Relaxed structures from a DFT study of Si(CH3)(N(C(CH3)(NCH(CH3)2))(CH(CH3)2)) adsorbed on Co(0001)

They can include metastable forms and reference structures, such as a clean host or a free molecule. Learned potentials proposed many of the starting structures, and made any amorphous part.

A slab (C9Co100H20N2Si, net moment 162.9 μB), relaxed in rev-vdW-DF2 with the first 50 atoms held:
132
Lattice="12.3913 0 0 -6.1956 10.7311 0 0 0 25" pbc="T T F"
Co 0 1.431 6
Co 2.478 1.431 6
Co 4.956 1.431 6
Co 7.435 1.431 6
Co 9.913 1.431 6
Co -1.239 3.577 6
Co 1.239 3.577 6
Co 3.717 3.577 6
Co 6.196 3.577 6
Co 8.674 3.577 6
Co -2.478 5.723 6
Co 0 5.723 6
Co 2.478 5.723 6
Co 4.957 5.723 6
Co 7.435 5.723 6
Co -3.717 7.87 6
Co -1.239 7.87 6
Co 1.239 7.87 6
Co 3.717 7.87 6
Co 6.196 7.87 6
Co -4.957 10.016 6
Co -2.478 10.016 6
Co 0 10.016 6
Co 2.478 10.016 6
Co 4.957 10.016 6
Co 1.239 0.715 8.001
Co 3.717 0.715 8.001
Co 6.196 0.715 8.001
Co 8.674 0.715 8.001
Co 11.152 0.715 8.001
Co 0 2.862 8.001
Co 2.478 2.862 8.001
Co 4.957 2.862 8.001
Co 7.435 2.862 8.001
Co 9.913 2.862 8.001
Co -1.239 5.008 8.001
Co 1.239 5.008 8.001
Co 3.717 5.008 8.001
Co 6.196 5.008 8.001
Co 8.674 5.008 8.001
Co -2.478 7.154 8.001
Co 0 7.154 8.001
Co 2.478 7.154 8.001
Co 4.957 7.154 8.001
Co 7.435 7.154 8.001
Co -3.717 9.3 8.001
Co -1.239 9.3 8.001
Co 1.239 9.3 8.001
Co 3.717 9.3 8.001
Co 6.196 9.3 8.001
Co 0.002 1.431 10.039
Co 2.472 1.421 10.045
Co 4.946 1.431 10.044
Co 7.425 1.429 10.037
Co 9.912 1.433 10.028
Co -1.237 3.576 10.043
Co 1.24 3.578 10.043
Co 3.714 3.573 10.034
Co 6.191 3.572 10.04
Co 8.673 3.573 10.039
Co -2.471 5.722 10.039
Co 0.006 5.725 10.039
Co 2.477 5.737 10.048
Co 4.956 5.731 10.036
Co 7.436 5.716 10.031
Co -3.713 7.867 10.033
Co -1.23 7.875 10.037
Co -0.025 10.019 10.008
Co 2.484 10.012 9.997
Co 1.255 7.868 10.067
Co 3.726 7.862 10.091
Co 6.191 7.874 10.083
Co -4.98 10.001 10.067
Co -2.492 10.012 10.051
Co 4.96 10.003 10.057
Co 1.218 9.399 11.944
Co 1.222 0.696 11.986
Co 3.706 0.71 11.99
Co 6.183 0.729 11.98
Co 8.668 0.737 11.957
Co 11.15 0.735 11.958
Co 2.477 2.847 11.976
Co 0.002 2.861 11.984
Co 4.952 2.859 11.985
Co 7.437 2.861 11.985
Co 9.918 2.865 11.983
Co -1.229 5.011 11.987
Co 1.237 5.004 11.977
Co 3.736 4.993 11.951
Co 6.208 4.985 11.965
Co 8.696 4.991 11.968
Co 0.001 7.137 12.022
Co 7.496 7.123 11.966
Co -2.442 7.153 11.972
Co -3.73 9.295 11.979
Co -1.235 9.302 11.983
Co 3.657 9.335 12.011
Co 2.513 7.14 12.09
Co 5.026 7.115 12.077
Co 6.112 9.267 12.127
N 5.186 8.271 13.703
Si 1.073 8.195 13.779
C 3.838 8.757 13.907
H 2.341 4.911 14.076
H 7.72 6.999 14.098
N 2.81 7.69 14.139
H 10.471 0.085 14.468
H -4.68 9.482 14.459
H 6.361 5.987 14.686
C 3.68 9.965 14.833
H 4.159 6.308 14.936
C 6.934 6.906 14.883
C 6.056 8.145 14.93
H 2.631 10.293 14.863
C 2.227 5.416 15.055
H -0.871 8.877 15.11
H 1.162 5.662 15.184
C 3.132 6.638 15.165
C 6.917 9.38 15.22
H 6.335 10.309 15.22
C 0.102 8.44 15.382
H 2.503 4.684 15.829
H 7.48 6.789 15.834
H 5.363 8.022 15.776
H -0.082 7.493 15.911
H 4.003 9.75 15.867
H 0.627 9.132 16.06
H -4.99 9.27 16.204
C 3.071 7.149 16.614
H 3.655 8.059 16.785
H 2.035 7.353 16.92
H 3.468 6.368 17.281

A slab (C9Co100H20N2Si, net moment 163.5 μB), relaxed in rev-vdW-DF2 with the first 50 atoms held:
132
Lattice="12.3913 0 0 -6.1956 10.7311 0 0 0 25" pbc="T T F"
Co 0 1.431 6
Co 2.478 1.431 6
Co 4.956 1.431 6
Co 7.435 1.431 6
Co 9.913 1.431 6
Co -1.239 3.577 6
Co 1.239 3.577 6
Co 3.717 3.577 6
Co 6.196 3.577 6
Co 8.674 3.577 6
Co -2.478 5.723 6
Co 0 5.723 6
Co 2.478 5.723 6
Co 4.957 5.723 6
Co 7.435 5.723 6
Co -3.717 7.87 6
Co -1.239 7.87 6
Co 1.239 7.87 6
Co 3.717 7.87 6
Co 6.196 7.87 6
Co -4.957 10.016 6
Co -2.478 10.016 6
Co 0 10.016 6
Co 2.478 10.016 6
Co 4.957 10.016 6
Co 1.239 0.715 8.001
Co 3.717 0.715 8.001
Co 6.196 0.715 8.001
Co 8.674 0.715 8.001
Co 11.152 0.715 8.001
Co 0 2.862 8.001
Co 2.478 2.862 8.001
Co 4.957 2.862 8.001
Co 7.435 2.862 8.001
Co 9.913 2.862 8.001
Co -1.239 5.008 8.001
Co 1.239 5.008 8.001
Co 3.717 5.008 8.001
Co 6.196 5.008 8.001
Co 8.674 5.008 8.001
Co -2.478 7.154 8.001
Co 0 7.154 8.001
Co 2.478 7.154 8.001
Co 4.957 7.154 8.001
Co 7.435 7.154 8.001
Co -3.717 9.3 8.001
Co -1.239 9.3 8.001
Co 1.239 9.3 8.001
Co 3.717 9.3 8.001
Co 6.196 9.3 8.001
Co -0.003 1.433 10.044
Co 2.474 1.438 10.05
Co 4.951 1.434 10.044
Co 7.432 1.428 10.04
Co 9.911 1.433 10.042
Co -1.244 3.575 10.045
Co 1.24 3.584 10.047
Co 3.712 3.581 10.042
Co 6.196 3.572 10.043
Co 8.672 3.575 10.047
Co -2.481 5.723 10.041
Co -0.002 5.714 10.023
Co 4.955 5.714 10.029
Co 7.436 5.721 10.039
Co -3.72 7.873 10.037
Co -1.247 7.878 10.005
Co 6.199 7.876 10.024
Co -4.961 10.025 10.04
Co -2.486 10.025 10.042
Co -0.006 10.018 10.032
Co 2.48 5.751 10.075
Co 1.259 7.853 10.067
Co 3.7 7.875 10.078
Co 2.486 10.007 10.058
Co 4.935 10.008 10.056
Co 5.006 7.122 11.93
Co -0.068 7.153 11.941
Co 1.233 0.726 11.991
Co 3.71 0.724 11.989
Co 6.186 0.726 11.979
Co 8.668 0.726 11.97
Co 11.145 0.718 11.98
Co -0.001 2.865 11.986
Co 2.472 2.871 11.99
Co 4.954 2.861 11.989
Co 7.434 2.856 11.992
Co 9.912 2.86 11.99
Co -1.243 5.003 11.984
Co 1.245 5.022 11.987
Co 3.722 4.997 11.985
Co 6.208 4.992 11.975
Co 8.675 5.005 11.988
Co -2.485 7.154 11.972
Co 7.451 7.151 11.97
Co -3.726 9.305 11.979
Co -1.263 9.303 11.965
Co 1.189 9.314 11.96
Co 6.207 9.312 11.96
Co 3.708 9.289 12.096
Co 2.522 7.145 12.298
N 3.31 8.283 13.819
Si 0.887 6.848 13.866
H 5.095 7.164 13.853
H -1.443 9.271 14.355
C 4.47 7.712 14.607
C 2.404 8.995 14.617
H 5.695 9.523 14.554
N 1.214 8.455 14.83
H 3.754 10.647 14.836
H 8.24 0.352 14.938
H 0.69 4.603 14.873
H 3.459 5.85 15.086
C 2.786 10.317 15.222
C 0.563 5.621 15.273
H -1.457 7.771 15.315
C 5.416 8.72 15.257
C -1.211 8.843 15.344
H 6.339 8.191 15.537
H -0.48 5.708 15.62
C 4.01 6.651 15.601
C 0.235 9.106 15.743
H 0.4 10.193 15.674
H 1.239 5.757 16.129
H 4.887 6.203 16.09
H -1.877 9.325 16.076
H 4.995 9.168 16.169
H 2.816 10.273 16.324
H 3.369 7.084 16.387
C 0.5 8.654 17.186
H 0.257 7.589 17.31
H 1.548 8.805 17.478
H -0.134 9.231 17.874

A slab (C9Co100H20N2Si, net moment 162.8 μB), relaxed in rev-vdW-DF2 with the first 50 atoms held:
132
Lattice="12.3913 0 0 -6.1956 10.7311 0 0 0 25" pbc="T T F"
Co 0 1.431 6
Co 2.478 1.431 6
Co 4.956 1.431 6
Co 7.435 1.431 6
Co 9.913 1.431 6
Co -1.239 3.577 6
Co 1.239 3.577 6
Co 3.717 3.577 6
Co 6.196 3.577 6
Co 8.674 3.577 6
Co -2.478 5.723 6
Co 0 5.723 6
Co 2.478 5.723 6
Co 4.957 5.723 6
Co 7.435 5.723 6
Co -3.717 7.87 6
Co -1.239 7.87 6
Co 1.239 7.87 6
Co 3.717 7.87 6
Co 6.196 7.87 6
Co -4.957 10.016 6
Co -2.478 10.016 6
Co 0 10.016 6
Co 2.478 10.016 6
Co 4.957 10.016 6
Co 1.239 0.715 8.001
Co 3.717 0.715 8.001
Co 6.196 0.715 8.001
Co 8.674 0.715 8.001
Co 11.152 0.715 8.001
Co 0 2.862 8.001
Co 2.478 2.862 8.001
Co 4.957 2.862 8.001
Co 7.435 2.862 8.001
Co 9.913 2.862 8.001
Co -1.239 5.008 8.001
Co 1.239 5.008 8.001
Co 3.717 5.008 8.001
Co 6.196 5.008 8.001
Co 8.674 5.008 8.001
Co -2.478 7.154 8.001
Co 0 7.154 8.001
Co 2.478 7.154 8.001
Co 4.957 7.154 8.001
Co 7.435 7.154 8.001
Co -3.717 9.3 8.001
Co -1.239 9.3 8.001
Co 1.239 9.3 8.001
Co 3.717 9.3 8.001
Co 6.196 9.3 8.001
Co -0.002 1.432 10.043
Co 2.474 1.427 10.03
Co 4.949 1.447 9.994
Co 9.907 1.434 10.037
Co -1.238 3.578 10.043
Co 1.24 3.576 10.039
Co -2.474 5.72 10.04
Co 0.011 5.721 10.046
Co 7.429 5.716 10.038
Co -3.71 7.868 10.034
Co -1.234 7.859 10.043
Co 1.247 7.859 10.049
Co 3.715 7.874 10.033
Co 6.197 7.872 10.032
Co -4.953 10.016 10.039
Co -2.472 10.01 10.035
Co 0.01 9.989 9.999
Co 2.467 10.023 10.035
Co 4.953 10.022 10.038
Co 7.434 1.449 10.059
Co 3.729 3.584 10.064
Co 6.196 3.586 10.101
Co 8.668 3.575 10.05
Co 2.503 5.709 10.069
Co 4.951 5.718 10.081
Co 6.113 0.654 11.91
Co 1.233 0.718 11.985
Co 3.7 0.702 11.961
Co 8.681 0.714 12.031
Co 11.141 0.723 11.986
Co 2.466 2.846 11.964
Co 0.001 2.863 11.987
Co 9.927 2.858 11.976
Co -1.225 5.011 11.982
Co 1.265 5.001 11.989
Co 8.683 5.032 11.97
Co 0.007 7.147 11.99
Co 2.481 7.146 11.975
Co -2.473 7.161 11.98
Co 4.945 7.223 11.972
Co 7.444 7.185 11.952
Co -3.718 9.305 11.983
Co -1.246 9.286 11.976
Co 1.23 9.304 11.981
Co 3.696 9.335 11.967
Co 6.198 9.33 11.968
Co 4.964 2.785 12.051
Co 7.455 2.897 12.079
Co 3.785 4.941 12.132
Co 6.182 5.093 12.064
N 5.15 4.633 13.726
Si 7.211 1.073 13.753
C 5.457 3.235 13.936
H 4.455 7.39 14.024
N 6.914 2.879 14.084
H 8.905 5.023 14.218
H 2.657 5.808 14.528
H 6.158 7.105 14.525
H 9.66 2.765 14.611
H 7.264 5.586 14.616
H 3.532 2.586 14.717
C 5.111 6.914 14.793
H 4.821 1.402 14.911
C 4.6 2.477 14.946
C 4.76 5.44 14.943
C 8.088 4.969 14.97
C 7.703 3.514 15.207
H 0.196 10.007 15.221
C 3.274 5.353 15.323
C 7.145 0.066 15.364
C 9.004 2.759 15.499
H 2.918 4.331 15.479
H 1.918 10.306 15.54
H 4.892 7.454 15.729
H 8.866 1.721 15.82
H 5.356 5.032 15.78
H 8.491 5.407 15.898
H 4.78 2.829 15.981
H 7.053 3.453 16.102
H 6.874 0.667 16.244
H 9.539 3.285 16.304
H 3.103 5.921 16.252

A slab (C9Co100H20N2Si, net moment 163.7 μB), relaxed in rev-vdW-DF2 with the first 50 atoms held:
132
Lattice="12.3913 0 0 -6.1956 10.7311 0 0 0 25" pbc="T T F"
Co 0 1.431 6
Co 2.478 1.431 6
Co 4.956 1.431 6
Co 7.435 1.431 6
Co 9.913 1.431 6
Co -1.239 3.577 6
Co 1.239 3.577 6
Co 3.717 3.577 6
Co 6.196 3.577 6
Co 8.674 3.577 6
Co -2.478 5.723 6
Co 0 5.723 6
Co 2.478 5.723 6
Co 4.957 5.723 6
Co 7.435 5.723 6
Co -3.717 7.87 6
Co -1.239 7.87 6
Co 1.239 7.87 6
Co 3.717 7.87 6
Co 6.196 7.87 6
Co -4.957 10.016 6
Co -2.478 10.016 6
Co 0 10.016 6
Co 2.478 10.016 6
Co 4.957 10.016 6
Co 1.239 0.715 8.001
Co 3.717 0.715 8.001
Co 6.196 0.715 8.001
Co 8.674 0.715 8.001
Co 11.152 0.715 8.001
Co 0 2.862 8.001
Co 2.478 2.862 8.001
Co 4.957 2.862 8.001
Co 7.435 2.862 8.001
Co 9.913 2.862 8.001
Co -1.239 5.008 8.001
Co 1.239 5.008 8.001
Co 3.717 5.008 8.001
Co 6.196 5.008 8.001
Co 8.674 5.008 8.001
Co -2.478 7.154 8.001
Co 0 7.154 8.001
Co 2.478 7.154 8.001
Co 4.957 7.154 8.001
Co 7.435 7.154 8.001
Co -3.717 9.3 8.001
Co -1.239 9.3 8.001
Co 1.239 9.3 8.001
Co 3.717 9.3 8.001
Co 6.196 9.3 8.001
Co 0.002 1.432 10.036
Co 2.478 1.431 10.042
Co 4.952 1.429 10.035
Co 1.236 3.581 10.042
Co 3.717 3.579 10.04
Co -2.473 5.718 10.034
Co 0.006 5.726 10.022
Co 2.478 5.724 10.047
Co 4.948 5.721 10.039
Co 7.421 5.73 10.003
Co -3.718 7.868 10.045
Co -1.235 7.87 10.044
Co 1.24 7.87 10.048
Co 3.715 7.868 10.046
Co 6.191 7.873 10.044
Co -4.956 10.014 10.044
Co -2.48 10.012 10.045
Co 0.001 10.013 10.039
Co 2.476 10.018 10.04
Co 4.954 10.014 10.039
Co 9.909 1.449 10.061
Co 7.432 1.453 10.069
Co -1.261 3.573 10.059
Co 6.218 3.568 10.066
Co 8.662 3.56 10.082
Co 8.638 5.061 11.949
Co 1.244 0.711 11.981
Co 3.709 0.709 11.98
Co 6.185 0.693 11.962
Co 8.668 0.686 11.97
Co 11.159 0.697 11.954
Co 0.017 2.862 11.97
Co 2.474 2.862 11.984
Co 4.937 2.86 11.96
Co -1.192 5.032 11.998
Co 1.238 5.011 11.985
Co 3.714 5.01 11.985
Co 6.197 5.03 11.959
Co -2.477 7.155 11.992
Co 0.001 7.156 11.987
Co 2.476 7.153 11.992
Co 4.954 7.156 11.987
Co 7.431 7.163 11.981
Co -3.718 9.297 11.991
Co -1.245 9.294 11.988
Co 1.235 9.294 11.99
Co 3.715 9.293 11.985
Co 6.197 9.3 11.988
Co 9.897 2.857 12.089
Co 7.434 2.865 12.167
Si -2.499 4.802 13.772
H 5.454 2.641 13.915
H -0.68 2.309 13.984
N 7.483 2.754 14.197
N 9.8 2.983 14.318
H 10.186 0.378 14.685
C 6.121 2.72 14.807
H 5.95 4.883 14.786
C -1.333 2.368 14.887
C 8.561 2.735 14.936
H 6.2 0.569 15.12
H -2.753 6.862 15.096
H 11.853 0.412 15.285
C 10.88 0.923 15.347
H -0.281 4.199 15.437
C -2.806 5.794 15.355
C 5.728 4.043 15.464
H 4.694 1.349 15.637
C 5.788 1.464 15.614
H 4.643 4.042 15.646
H 8.572 5.587 15.735
C -0.537 3.222 15.875
H 0.412 2.703 16.081
H -2.076 5.582 16.149
H 10.526 0.84 16.383
C 8.535 2.534 16.431
H 6.23 4.229 16.425
H 6.144 1.496 16.652
H 8.414 1.47 16.678
H -1.045 3.386 16.837
H 9.458 2.892 16.892
H 7.698 3.074 16.883
